Relaxed surfaces of HfScN2 (P4/mmm)

Miller indices refer to the conventional cell with roughly a = 3.2 Å, c = 4.5 Å. A slab's termination, or an adsorbate's site, needn't be the most stable one. Unless it was free, the lattice is the bulk crystal's, which may come from another functional.

A (110) slab (4 Hf, 8 N and 4 Sc atoms), relaxed in RPBE:
16
Lattice="4.5407 0 0 0 4.5559 0 0 0 21.8339" pbc="T T F"
N 2.27 0 7.479
N 0 2.278 7.501
Hf 0 0 7.619
Sc 2.27 2.278 7.577
N 0 0 9.719
N 2.27 2.278 9.742
Sc 2.27 0 9.813
Hf 0 2.278 9.825
Hf 0 0 12.009
Sc 2.27 2.278 12.021
N 2.27 0 12.092
N 0 2.278 12.115
Hf 0 2.278 14.215
N 0 0 14.333
Sc 2.27 0 14.257
N 2.27 2.278 14.355

A (110) slab with CO added as an adsorbate (1 C, 8 Hf, 16 N, 1 O and 8 Sc atoms), relaxed in RPBE with the first 16 atoms held:
34
Lattice="4.5407 4.5559 0 -4.5407 4.5559 0 0 0 21.8339" pbc="T T F"
N -2.27 4.556 6.229
N 2.27 4.556 6.229
Sc -2.27 2.278 6.327
N 0 2.278 6.251
Sc 2.27 2.278 6.327
N 0 6.834 6.251
Hf 0 0 6.369
Hf 0 4.556 6.369
N 0 0 8.469
N -2.27 2.278 8.492
N 2.27 2.278 8.492
N 0 4.556 8.469
Hf 0 2.278 8.575
Sc -2.27 4.556 8.563
Sc 2.27 4.556 8.563
Hf 0 6.834 8.575
Hf 0 0.021 10.781
Sc -2.25 2.278 10.8
N 0 2.278 10.837
Sc 2.249 2.278 10.801
Hf 0 4.535 10.78
N -2.271 4.556 10.847
N 2.27 4.556 10.847
N -0.001 6.834 10.851
Sc -2.271 4.557 13.022
Sc 2.269 4.557 13.022
Hf 0 6.834 12.951
Hf -0.003 2.279 13.069
N -0.001 4.574 13.064
N -2.242 6.835 13.077
N 2.24 6.835 13.076
N -0.001 9.095 13.064
C 0.013 2.267 15.408
O 0.035 2.25 16.568

A (110) slab with CO added as an adsorbate (1 C, 8 Hf, 16 N, 1 O and 8 Sc atoms), relaxed in RPBE with the first 16 atoms held:
34
Lattice="4.5407 4.5559 0 -4.5407 4.5559 0 0 0 21.8339" pbc="T T F"
N -2.27 4.556 6.229
N 2.27 4.556 6.229
Sc -2.27 2.278 6.327
N 0 2.278 6.251
Sc 2.27 2.278 6.327
N 0 6.834 6.251
Hf 0 0 6.369
Hf 0 4.556 6.369
N 0 0 8.469
N -2.27 2.278 8.492
N 2.27 2.278 8.492
N 0 4.556 8.469
Hf 0 2.278 8.575
Sc -2.27 4.556 8.563
Sc 2.27 4.556 8.563
Hf 0 6.834 8.575
Sc -2.271 2.289 10.787
Hf -4.523 4.556 10.773
N -2.271 4.556 10.833
Hf -0.018 4.556 10.774
N 2.271 4.556 10.83
Sc -2.271 6.823 10.787
N 0 2.278 10.869
N 0 6.834 10.869
Hf -0.001 2.278 12.97
Sc 2.27 4.556 12.996
Hf -0.001 6.834 12.97
N 2.268 2.294 13.087
Sc -2.27 4.556 13.11
N 0.015 4.556 13.066
N 4.525 4.556 13.067
N 2.268 6.818 13.087
C -2.236 4.556 15.556
O -2.202 4.556 16.708
